Relaxed structures: CoPb on amorphous Al2O3

The learned potential PET-MAD made the oxide and the electrode by melting and quenching. DFT then relaxed the atoms toward forces of 0.1 eV/Å.

A periodic stack of oxide and electrode (Al58Co30O87Pb29), relaxed in r2SCAN:
204
Lattice="10.5 0 0 0 10.5 0 0 0 28.5404" pbc="T T T"
O 8.73 2.699 0.074
O 0.65 6.986 0.244
O 6.275 6.995 0.283
O 8.689 8.608 0.263
O 4.203 0.001 0.408
Al 1.419 3.329 0.402
Al 8.29 10.427 0.402
O 8.881 6.103 0.464
O 3.211 2.847 0.633
Al 4.543 1.634 0.683
Al 4.979 6.064 1.006
O 1.639 9.748 0.989
O -0.001 4.257 1.065
Al 7.316 8.038 1.199
O 3.373 6.699 1.339
O 0.781 1.788 1.364
O 6.839 9.671 1.444
Al 10.316 5.942 1.615
Al 9.082 2.625 1.83
O 8.452 0.927 1.911
O 5.709 1.722 2.001
O 7.723 3.752 2.385
O 5.667 5.321 2.401
Al 6.811 0.392 2.705
Al 1.877 9.803 2.704
O 1.02 6.52 2.818
O 7.275 7.316 2.815
Al 2.706 6.819 2.945
Al 7.567 5.463 2.988
Al 0.845 1.585 3.149
Al 6.337 2.915 3.142
O 9.301 5.825 3.226
O 2.554 0.824 3.34
O 10.063 2.798 3.339
O 0.283 10.333 3.421
O 2.646 8.469 3.613
O 3.251 5.498 3.947
O 5.973 9.741 3.986
O 7.102 1.601 4.094
O 4.997 3.462 4.147
Al 5.075 5.259 4.087
Al 6.524 8.052 4.223
Al 0.033 6.46 4.315
O 6.934 5.045 4.615
O 5.185 6.977 4.701
O 1.27 2.25 4.997
Al 10.42 3.381 4.966
Al 2.514 1.05 5.123
O 0.362 8.02 5.114
Al 10.488 9.794 5.075
O 0.716 5.019 5.218
Al 2.348 8.515 5.449
Al 5.245 10.352 5.532
Al 2.506 5.226 5.568
O 7.522 8.126 5.648
O 4.174 1.29 5.658
Al 7.724 1.629 5.748
O 9.113 0.094 5.824
Al 4.802 2.973 5.849
O 8.907 3.076 5.816
O 1.643 10.123 5.759
O 4.096 9.075 5.988
Al 7.61 4.333 6.123
O 2.782 6.914 6.163
O 3.627 4.162 6.313
Al 4.539 7.378 6.338
O 6.487 2.957 6.415
O 6.689 0.256 6.478
Al 7.967 9.523 6.69
O 8.145 5.594 7.106
Al 7.397 7.117 7.319
O 5.662 7.029 7.535
O 8.137 8.521 8.06
Pb 3.744 2.485 9.393
Pb 6.1 0.268 9.714
Pb 9.285 0.386 9.932
Pb 5.943 4.994 10.333
Pb 4.726 7.963 10.288
Pb 0.569 3.076 10.538
Pb 1.74 6.84 10.549
Pb 1.935 10.364 10.616
Pb 9.267 5.578 11.204
Pb 7.756 2.73 11.625
Pb 3.2 4.502 11.884
Pb 10.142 8.593 12.124
Pb 4.366 1.204 12.165
Co 10.266 1.088 12.443
Pb 7.144 9.862 12.661
Co 1.849 2.307 12.953
Pb 6.84 6.634 12.956
Pb 3.388 8.321 13.139
Co 10.203 3.572 13.247
Co 5.8 4.17 13.186
Co 1.599 10.428 13.559
Co 8.621 1.767 14.148
Co 6.278 2.011 14.126
Co 4.003 2.973 14.182
Co 7.947 4.111 14.196
Co 9.555 10.103 14.382
Co 4.784 0.011 14.548
Co 0.412 1.703 14.657
Pb 10.464 6.01 14.652
Co 0.886 8.486 14.707
Co 1.694 3.688 14.903
Pb 3.726 5.668 14.917
Co 2.772 1.312 15.123
Co 7.272 0.139 15.446
Co 5.784 3.919 15.628
Co 9.812 3.576 15.71
Co 3.006 9.328 15.721
Pb 6.985 7.764 15.966
Co 0.991 10.406 16.07
Co 5.248 1.602 16.228
Co 7.59 2.5 16.196
Co 9.438 1.077 16.44
Co 7.819 4.886 16.505
Co 9.544 9.108 16.503
Co 3.5 3.168 16.638
Co 5.21 9.778 16.691
Co 1.179 2.22 16.833
Co 1.05 7.863 16.97
Co 3.151 0.637 17.258
Pb 1.709 5.122 17.546
Pb 5.247 5.724 17.786
Pb 9.27 6.707 18.002
Pb 3.379 8.231 18.242
Pb 7.715 10.277 18.225
Pb 9.42 3.273 18.448
Pb 6.144 2.928 18.526
Pb 0.59 10.099 18.765
Pb 2.278 2.322 19.324
Pb 4.792 0.179 19.417
O 2.063 6.234 21.058
O 9.701 7.644 21.089
O 7.96 4.845 21.337
O 4.854 4.718 21.38
O 6.685 7.248 21.635
Al 6.454 5.55 21.688
Al 0.665 6.995 21.74
O 6.227 2.152 21.798
Al 3.428 5.678 21.916
O 7.274 9.542 21.936
Al 8.325 8.109 22.006
Al 6.683 0.612 22.464
Al 9.125 4.56 22.504
Al 5.703 8.505 22.543
Al 5.411 3.416 22.601
O 4.095 7.242 22.709
O 0.076 5.485 22.758
O 5.04 10.189 22.88
O 1.249 8.05 23.091
O 2.81 4.63 23.342
O 6.074 4.967 23.458
O 8.938 7.806 23.737
O 8.936 3.532 23.787
O 7.49 0.946 23.922
O 4.551 2.487 23.879
Al 2.776 7.536 23.988
Al 4.248 0.605 24.11
Al 1.2 5.091 24.08
O 6.319 7.954 24.124
O 2.574 1.152 24.479
Al 2.869 3.063 24.487
Al 5.678 6.343 24.52
Al 0.052 7.883 24.604
Al 8.174 2.298 24.662
O 1.192 3.53 24.885
O 1.394 6.608 24.968
O 3.129 9.07 24.97
O 4.089 6.678 25.22
Al 7.852 7.874 25.205
O 0.272 9.644 25.2
Al 1.89 10.306 25.416
O 5.12 0.683 25.657
O 9.531 1.677 25.67
Al 5.229 2.432 25.892
O 6.942 2.794 25.871
O 6.876 6.403 25.894
O 7.906 9.563 25.869
O 3.743 3.403 26.031
Al 9.43 10.456 26.114
Al 0.088 3.044 26.186
O 9.484 7.525 26.188
Al 4.096 8.111 26.209
Al 6.368 10.21 26.522
O 9.849 4.483 26.725
O 5.483 8.794 26.849
O 2.026 10.497 27.148
O 1.016 2.347 27.512
Al 6.436 5.833 27.462
O 2.995 7.938 27.588
O 7.166 0.741 27.744
Al 7.167 2.608 27.701
O 5.288 2.558 27.812
Al 3.758 3.864 27.751
O 9.807 0.097 27.861
O 7.262 4.419 27.91
Al 9.64 7.398 27.93
O 4.77 5.305 27.959
O 2.227 4.805 28.081
Al 9.038 4.443 28.228
Al 2.94 9.569 28.346
Al 0.858 0.728 28.397
Al 2.277 6.524 28.378

A periodic stack of oxide and electrode (Al58Co30O87Pb29), relaxed in r2SCAN:
204
Lattice="10.5 0 0 0 10.5 0 0 0 28.1208" pbc="T T T"
O 9.927 0.882 0.014
O 2.353 1.63 0.297
O 7.136 2.37 0.265
O 6.824 7.438 0.552
O 2.166 9.657 0.72
Al 8.263 1.106 0.83
Al 2.152 7.826 0.765
O 4.09 7.899 0.976
Al 0.292 9.814 0.978
O 5.107 3.539 1.063
Al 6.939 4.045 1.139
O 0.293 3.033 1.249
Al 1.403 4.524 1.304
O 2.231 6.217 1.547
Al 2.397 0.648 1.722
O 0.49 8.129 1.69
O 10.347 5.246 1.995
O 6.626 5.448 2.303
Al 7.159 7.113 2.302
O 8.639 0.511 2.389
O 0.821 0.345 2.463
Al 4.136 3.183 2.491
O 7.962 3.475 2.461
Al 9.696 3.664 2.483
O 2.634 4.091 2.679
Al 10.44 6.832 2.726
Al 4.452 8.112 2.683
O 3.666 1.427 2.778
O 8.729 7.205 3.124
O 6.156 8.376 3.08
Al 2.648 5.797 3.201
Al 9.944 0.841 3.478
O 4.104 6.653 3.625
O 3.582 9.34 3.625
O 10.032 2.598 3.869
O 5.153 3.617 3.878
Al 7.008 4.395 3.874
O 1.19 6.401 3.973
Al 4.144 0.456 4.175
O 5.872 0.337 4.628
O 8.928 4.973 4.557
O 6.695 6.004 4.831
Al 6.368 9.111 4.753
Al 8.403 6.686 4.907
O 9.814 0.012 5.024
O 7.42 3.056 5.109
Al 9.184 3.383 5.248
Al 5.046 6.48 5.221
Al 4.239 3.644 5.442
O 7.828 8.455 5.377
O 2.688 2.796 5.531
Al 3.317 8.857 5.493
O 5.013 8.242 5.596
O 9.918 7.293 5.745
O 3.351 0.122 5.767
Al 6.552 1.665 5.78
Al 1.027 6.506 5.774
O 4.114 5.256 5.938
Al 9.438 8.989 5.95
O 2.176 7.782 6.077
O 4.987 2.285 6.368
O 0.983 4.914 6.442
O 10.108 2.52 6.512
O 7.72 0.904 6.72
Al 9.433 0.862 6.698
Al 1.305 3.238 6.683
Al 3.354 1.573 6.823
O 9.845 9.828 7.419
O 2.069 2.128 7.846
Pb 6.182 6.141 8.589
Pb 2.973 5.966 8.989
Pb 0.558 8.633 9.295
Pb 7.439 3.185 9.569
Pb 5.131 0.598 9.712
Pb 9.013 6.209 10.038
Pb 1.883 0.823 10.3
Pb 0.671 3.954 10.439
Pb 4.212 3.551 10.492
Pb 7.979 9.449 10.509
Pb 4.959 8.072 10.717
Co 6.35 5.337 11.235
Pb 9.2 1.566 11.732
Pb 1.975 7.173 11.667
Co 9.866 8.163 11.98
Co 6.35 2.746 12.093
Co 4.006 1.25 12.177
Co 8.341 4.238 12.194
Co 4.214 5.647 12.228
Co 6.176 0.205 12.336
Co 1.817 2.428 12.527
Co 10.255 5.883 12.633
Co 7.875 6.541 12.648
Co 1.916 4.797 12.893
Co 5.717 7.236 13.111
Co 7.558 8.777 13.229
Pb 1.971 9.723 13.34
Co 4.008 3.576 13.394
Co 10.357 3.61 13.415
Co 6.142 4.75 13.488
Co 9.632 9.999 13.53
Co 5.498 1.766 14.046
Co 7.581 0.41 14.188
Co 9.577 7.614 14.205
Co 0.519 1.408 14.257
Co 3.106 1.552 14.309
Co 8.857 5.287 14.479
Co 1.924 3.498 14.846
Pb 3.412 6.11 14.834
Pb 5.024 9.579 14.78
Pb 7.697 2.999 14.896
Co 0.555 5.586 15.027
Pb 6.755 6.693 15.508
Co 0.272 9.453 15.465
Co 10.228 3.207 15.737
Co 8.394 9.096 15.656
Co 9.321 0.877 15.78
Pb 4.593 3.116 16.331
Co 10.129 7.365 16.487
Pb 1.818 1.19 16.82
Pb 2.296 8.24 16.84
Pb 6.722 0.49 17.091
Pb 1.612 4.587 17.437
Pb 8.767 5.153 17.499
Pb 4.595 6.033 17.873
Pb 9.957 9.781 18.148
Pb 9.23 2.283 18.296
Pb 7.519 7.918 18.343
Pb 0.463 6.903 19.197
O 4.622 1.73 20.969
O 7.78 8.429 21.105
O 2.154 9.77 21.133
Al 3.316 0.508 21.229
O 7.582 0.88 21.172
O 4.782 4.387 21.433
O 10.052 3.385 21.461
O 9.993 0.592 21.559
O 2.291 1.98 21.603
Al 8.968 2.036 21.626
Al 8.613 9.848 21.699
Al 5.934 0.878 21.78
O 4.763 9.977 21.835
Al 3.76 3.078 21.851
Al 0.753 9.991 22.069
Al 1.083 3.148 22.203
O 5.579 7.132 22.196
Al 7.415 7.135 22.155
O 10.091 8.729 22.435
O 2.326 4.377 22.502
O 7.36 5.295 22.455
Al 5.551 5.388 22.512
Al 4.704 8.532 22.801
O 8.408 2.527 23.323
O 6.129 1.411 23.424
O 8.219 10.072 23.449
Al 8.274 4.285 23.637
O 3.998 2.875 23.718
O 8.006 7.42 23.787
O 1.162 10.421 23.814
O 0.755 2.712 23.945
O 3.265 8.504 23.888
Al 3.266 4.453 23.978
Al 9.284 8.67 24.041
O 4.823 5.352 24.192
Al 7.761 1.072 24.296
O 5.641 8.887 24.279
O 9.673 4.89 24.556
Al 1.772 9.005 24.674
Al 0.491 1.214 24.814
Al 5.12 1.945 24.795
O 0.294 8.107 24.986
Al 0.58 4.023 25.098
Al 6.961 8.069 25.057
O 7.342 4.401 25.205
O 2.147 4.891 25.288
Al 4.221 9.377 25.295
O 4.054 0.66 25.38
O 9.368 0.806 25.39
O 6.636 1.082 25.749
Al 5.69 5.037 25.77
O 8.334 8.881 25.777
O 1.447 1.491 26.242
O 5.119 3.32 26.206
O 6.545 6.733 26.185
O 2.609 9.432 26.178
Al 8.819 4.597 26.287
O 10.206 3.493 26.591
Al 0.114 7.57 26.663
O 9.363 6.342 26.849
O 5.296 8.955 26.75
Al 9.072 10.204 26.803
Al 2.93 0.655 26.913
Al 2.638 5.508 26.93
O 4.37 5.967 26.977
Al 6.114 0.017 27.062
O 1.699 7.022 27.273
Al 7.763 6.589 27.485
O 10.219 9.028 27.546
Al 5.18 7.446 27.723
O 4.757 0.896 27.81
Al 0.756 2.376 27.751
Al 5.434 2.515 27.767
O 1.978 4.192 27.824
O 7.625 4.854 27.796
O 7.623 10.3 27.913

A periodic stack of oxide and electrode (Al58Co30O87Pb29), relaxed in r2SCAN:
204
Lattice="10.5 0 0 0 10.5 0 0 0 28.676" pbc="T T T"
O 8.802 9.415 0.087
O 6.532 1.052 0.289
O 1.081 1.647 0.266
O 8.732 2.887 0.437
O 6.215 8.414 0.437
Al 6.946 6.85 0.625
Al 7.109 9.884 0.645
Al 9.885 8.161 0.75
Al 10.259 2.401 1.109
Al 3.869 6.972 1.239
Al 2.588 2.372 1.264
O 5.436 5.989 1.331
Al 2.398 9.671 1.478
O 8.509 7.3 1.583
Al 7.559 1.905 1.678
O 0.886 8.596 1.737
O 3.618 3.702 1.98
O 2.728 0.8 2.219
O 6.482 3.154 2.199
O 3.673 8.576 2.186
O 7.362 0.08 2.309
O 1.066 3.069 2.277
Al 5.31 4.388 2.309
O 2.577 6.167 2.255
O 9.339 1.764 2.517
Al 1.414 7.31 2.977
Al 8.64 6.921 3.269
Al 2.872 4.585 3.358
O 10.387 6.525 3.452
Al 0.077 2.337 3.61
O 4.577 5.117 3.813
O 7.686 5.588 3.807
Al 7.247 9.895 3.89
Al 2.743 1.204 3.952
Al 3.985 8.715 4.022
O 8.465 8.524 4.103
O 5.845 8.863 4.225
O 2.091 8.322 4.268
O 3.091 2.877 4.408
O 1.012 1.055 4.46
O 10.093 3.646 4.621
O 1.823 5.347 4.644
O 3.738 10.433 4.64
Al 0.039 5.373 4.866
O 7.248 0.671 5.197
Al 4.775 5.752 5.425
O 4.238 7.466 5.387
Al 7.697 5.301 5.526
O 5.792 3.396 5.601
O 9.212 6.383 5.775
Al 8.988 8.177 5.774
Al 4.105 3.088 5.888
Al 5.872 8.112 5.914
Al 1.616 8.408 5.988
O 10.43 9.15 5.971
Al 0.605 0.342 6.087
O 6.331 6.304 6.103
Al 7.058 2.37 6.174
Al 9.961 3.259 6.415
O 8.23 3.75 6.353
Al 3.795 0.085 6.456
O 3.693 4.764 6.483
Al 2.054 5.406 6.471
O 7.531 8.745 6.601
O 0.554 4.565 6.749
O 2.126 9.995 6.66
O 10.223 1.614 6.796
Al 6.848 10.393 6.822
O 3.8 1.725 6.859
O 1.757 7.018 6.929
O 5.224 9.606 6.851
O 7.005 1.391 7.615
Pb 8.631 6.15 9.439
Pb 10.483 9.003 9.473
Pb 3.139 8.281 10.027
Pb 7.775 10.428 10.301
Pb 4.75 5.236 10.369
Pb 2 0.798 10.503
Pb 1.071 6.037 10.908
Pb 5.12 1.381 11.118
Pb 7.443 3.785 11.215
Pb 5.851 8.095 11.558
Pb 10.414 2.883 11.842
Pb 9.015 7.749 11.984
Co 1.255 8.796 12.09
Co 9.958 10.401 12.201
Pb 3.1 3.629 12.397
Co 7.988 1.367 12.527
Co 3.502 9.568 12.554
Co 1.572 0.376 13.216
Co 6.188 10.349 13.396
Co 6.007 2.465 13.549
Pb 2.762 6.997 13.522
Pb 5.815 5.306 13.681
Co 4.013 0.97 13.758
Co 8.423 9.698 13.906
Co 8.266 3.387 14.012
Co 9.979 1.305 14.108
Co 7.041 7.766 14.14
Pb 9.489 5.816 14.231
Co 4.861 8.701 14.321
Co 2.026 2.295 14.43
Co 7.708 1.197 14.82
Co 0.123 3.504 14.829
Pb 0.327 8.842 14.877
Co 2.748 9.748 15
Co 4.275 3.082 15.054
Co 5.493 1.082 15.573
Co 6.683 3.288 15.765
Co 6.844 9.612 15.797
Co 7.415 5.54 15.943
Co 0.82 1.003 16.003
Co 8.528 7.88 15.977
Co 3.225 1.172 16.107
Co 9.105 2.499 16.173
Co 5.905 7.429 16.225
Co 9.117 10.447 16.262
Co 4.543 9.551 16.467
Pb 2.848 7.19 16.825
Co 7.277 1.311 17.097
Pb 2.194 3.464 17.188
Pb 4.95 4.892 17.366
Pb 10.126 5.051 17.375
Pb 10.395 8.134 18.163
Pb 2.216 10.173 18.214
Pb 4.896 1.425 18.353
Pb 10.195 1.62 18.537
Pb 7.582 3.557 18.532
Pb 7.546 6.73 18.558
Pb 7.83 9.916 18.765
Pb 4.925 8.415 18.917
Al 8.882 0.28 21.429
O 0.07 9.933 21.46
O 2.794 0.381 21.834
O 7.487 1.417 21.783
O 3.288 7.669 21.826
O 9.834 1.727 21.881
O 7.056 6.897 21.924
O 4.976 2.262 21.955
O 1.687 2.682 22.034
Al 8.53 2.954 21.956
O 7.245 4.204 21.977
Al 0.952 0.89 22.148
O 4.059 4.807 22.104
O 5.456 9.705 22.055
O 9.834 6.93 22.214
Al 3.616 9.311 22.247
O 9.631 4.309 22.344
Al 3.284 2.054 22.375
Al 5.53 3.972 22.395
Al 8.368 5.804 22.421
O 8.313 9.382 22.435
Al 5.977 0.881 22.496
Al 6.755 8.473 22.506
Al 9.988 8.626 22.478
Al 3.178 6.174 22.73
Al 0.799 3.987 22.888
O 1.478 5.622 23.191
O 1.032 0.51 23.884
Al 0.052 6.601 23.985
O 0.436 8.387 23.989
O 3.368 9.139 24.002
O 3.314 2.149 24.147
O 5.81 0.918 24.238
O 5.675 3.807 24.168
O 8.617 6.215 24.214
O 6.319 8.303 24.249
O 4.029 6.408 24.373
O 0.718 3.346 24.54
Al 4.574 8.058 24.804
Al 1.708 9.455 24.828
Al 1.751 1.756 24.953
Al 4.864 2.404 25.02
Al 5.04 5.134 25.207
Al 7.425 7.146 25.173
O 0.345 6.076 25.749
Al 5.896 10.469 25.804
O 6.169 6.219 25.887
O 2.314 0.264 25.969
O 4.126 3.873 26.046
Al 0.551 4.195 26.128
O 2.122 8.138 26.174
O 4.757 9.076 26.287
O 8.625 7.773 26.359
O 7.444 10.228 26.436
O 5.107 1.4 26.502
O 1.547 2.534 26.622
O 9.461 4.397 26.926
Al 8.903 9.516 26.936
O 10.435 10.295 26.857
Al 9.373 6.27 27.065
Al 2.934 3.518 27.229
Al 1.627 6.732 27.191
O 1.88 4.933 27.309
Al 3.294 8.881 27.287
Al 1.35 0.636 27.441
O 6.433 3.54 27.698
Al 5.493 2.155 28.036
Al 8.025 4.054 27.964
O 7.943 5.839 28.227
O 0.088 7.077 28.174
O 3.16 7.334 28.309
O 2.53 9.998 28.439
O 3.688 2.501 28.47

A periodic stack of oxide and electrode (Al58Co30O87Pb29), relaxed in r2SCAN:
204
Lattice="10.5 0 0 0 10.5 0 0 0 28.219" pbc="T T T"
O 9.019 6.228 -0.002
O 8.345 0.722 0.234
O 8.163 3.326 0.463
Al 5.005 5.505 0.502
Al 7.754 7.412 0.644
O 5.434 3.743 0.747
O 5.989 6.897 0.778
O 3.278 5.662 0.979
O 4.688 1.084 1.112
O 3.853 8.868 1.091
Al 2.211 7.981 1.246
Al 3.042 0.045 1.275
O 0.763 6.763 1.306
Al 0.857 2.474 1.374
O 7.103 8.912 1.645
Al 7.006 3.552 1.715
Al 8.608 1.048 1.902
O 1.673 3.888 1.901
Al 5.401 8.392 1.946
O 2.26 1.512 1.974
O 1.575 9.524 2.006
O 8.508 7.05 2.311
O 9.971 2.118 2.413
O 7.082 1.844 2.505
Al 2.235 5.487 2.509
O 9.33 10.105 2.602
Al 5.469 1.116 2.707
Al 10.177 6.656 2.726
O 6.822 4.822 2.846
O 2.678 7.223 2.873
Al 8.303 8.739 2.968
Al 2.825 2.868 3.115
O 5.303 9.922 3.114
O 5.303 7.367 3.497
Al 0.529 9.579 3.493
O 3.392 4.546 3.56
O 4.403 2.115 3.705
O 0.675 5.564 3.674
O 10.019 8.084 3.868
Al 6.535 6.102 3.974
Al 10.43 2 4.099
O 1.583 2.533 4.363
Al 3.438 7.712 4.389
O 7.578 8.794 4.624
O 0.098 0.348 4.688
Al 5.921 9.511 4.737
O 1.931 8.926 4.86
O 9.089 2.613 5.055
Al 3.971 4.92 5.19
O 7.934 6.241 5.215
O 6.125 0.722 5.274
O 5.619 5.44 5.388
Al 1.12 5.62 5.39
O 2.842 6.291 5.444
Al 4.79 2.078 5.508
Al 9.024 7.702 5.468
O 4.414 8.883 5.481
Al 7.532 1.792 5.781
O 6.348 3.069 5.954
O 3.312 1.063 6.098
Al 2.043 2.531 6.113
O 3.634 3.446 6.065
O 0.127 6.838 6.129
Al 3.048 9.839 6.135
O 0.942 4.132 6.295
Al 7.12 4.753 6.259
Al 9.969 0.351 6.412
Al 0.947 8.364 6.426
O 9.822 9.083 6.468
Al 9.885 3.277 6.621
O 8.438 0.924 6.925
O 0.506 1.791 6.877
O 8.54 4.207 7.124
O 2.08 9.184 7.407
Pb 5.616 5.053 8.988
Pb 8.497 7.385 9.464
Pb 3.93 2.421 9.63
Pb 8.796 0.548 10.062
Pb 5.911 9.703 10.076
Pb 2.691 5.27 10.406
Pb 9.915 4.603 10.647
Pb 0.993 1.786 10.852
Pb 7.071 3.117 11.092
Pb 0.368 8.71 11.107
Pb 6.264 6.496 11.596
Pb 3.441 8.275 11.631
Co 8.103 8.878 11.937
Co 9.149 6.763 12.247
Co 7.271 0.664 12.426
Pb 4.408 1.149 12.352
Co 9.59 0.174 12.838
Co 5.895 9.094 12.893
Co 8.078 4.809 13.126
Pb 1.085 6.004 13.248
Pb 3.957 4.336 13.264
Pb 10.273 3.121 13.733
Pb 1.534 0.098 13.799
Co 6.376 2.862 13.834
Co 7.507 7.253 13.934
Co 9.986 8.263 13.899
Co 4.743 7.23 14.012
Co 7.973 9.634 14.13
Co 2.485 8.02 14.329
Co 6.175 5.321 14.411
Co 6.074 0.51 14.488
Co 8.26 1.546 14.527
Co 4.01 9.803 14.464
Co 9.242 5.948 14.87
Co 4.299 1.885 15.206
Co 6.046 8.632 15.294
Co 7.943 3.957 15.413
Co 9.855 10.153 15.483
Pb 2.113 3.377 15.862
Co 8.564 8.155 15.887
Co 5.136 4.058 16.023
Co 6.5 2.05 16.187
Co 5.118 6.464 16.273
Co 3.81 8.3 16.299
Co 7.383 6.218 16.427
Co 7.534 10.333 16.383
Pb 0.888 7.726 16.572
Co 5.059 10.422 16.596
Pb 2.098 0.203 17.022
Pb 9.434 1.783 17.17
Pb 10.085 4.969 17.423
Co 6.535 8.355 17.463
Pb 3.08 5.594 17.857
Pb 7.105 3.897 18.146
Pb 4.198 2.384 18.218
Pb 8.999 8.815 18.506
Pb 4.173 9.1 18.942
Pb 6.747 0.58 19.013
Pb 5.885 6.463 19.164
O 9.642 6.531 20.606
O 0.258 1.119 21.162
Al 10.376 7.795 21.55
O 1.408 8.782 21.606
Al 1.488 0.092 21.717
O 3.143 0.785 21.659
Al 9.206 5.289 21.72
O 8.014 2.304 21.769
Al 9.707 2.166 21.995
O 10.343 3.911 21.95
O 7.496 4.989 22.003
O 5.126 3.429 22.133
Al 3.729 2.295 22.272
Al 6.876 3.382 22.436
O 9.247 8.767 22.404
O 1.003 6.474 22.506
O 6.457 7.832 22.504
O 2.753 3.79 22.557
Al 1.254 4.662 22.735
Al 2.305 7.732 22.897
O 3.605 6.402 22.956
Al 4.295 4.761 23.131
O 3.76 8.836 23.075
Al 7.729 8.977 23.194
Al 7.39 6.415 23.293
O 9.16 6.083 23.388
O 1.601 0.239 23.532
Al 4.956 7.538 23.48
Al 3.371 10.436 23.689
O 9.665 1.659 23.792
O 5.838 5.674 23.778
O 7.21 10.492 23.756
O 4.203 1.502 23.86
O 6.796 2.745 24.207
Al 7.972 1.381 24.364
O 0.9 4.899 24.438
Al 0.116 6.563 24.359
O 7.683 7.832 24.596
O 1.391 7.904 24.56
Al 0.552 1.027 24.665
O 4.416 4.104 24.847
Al 5.164 2.518 24.931
O 5.076 7.433 25.324
O 3.322 9.838 25.433
O 1.239 2.43 25.571
Al 5.292 5.609 25.579
Al 0.501 4.032 25.888
O 9.961 6.474 26.004
Al 6.688 7.93 26.044
Al 1.762 8.982 25.984
O 0.791 0.007 26.105
O 8.247 1.141 26.126
O 9.291 3.81 26.348
O 6.928 5.906 26.343
O 5.014 1.732 26.545
Al 8.597 5.46 26.679
O 5.973 9.713 26.658
Al 4.399 10.482 26.654
Al 1.646 1.462 27.045
O 4.346 5.304 27.069
O 1.188 5.044 27.226
Al 7.63 10.243 27.193
O 7.91 8.459 27.337
Al 8.906 2.293 27.475
O 1.563 7.992 27.51
O 2.899 0.324 27.705
O 2.893 2.933 27.736
Al 0.288 6.625 27.685
Al 2.791 4.702 27.759
O 0.245 2.049 28.01
Al 4.537 2.408 28.156
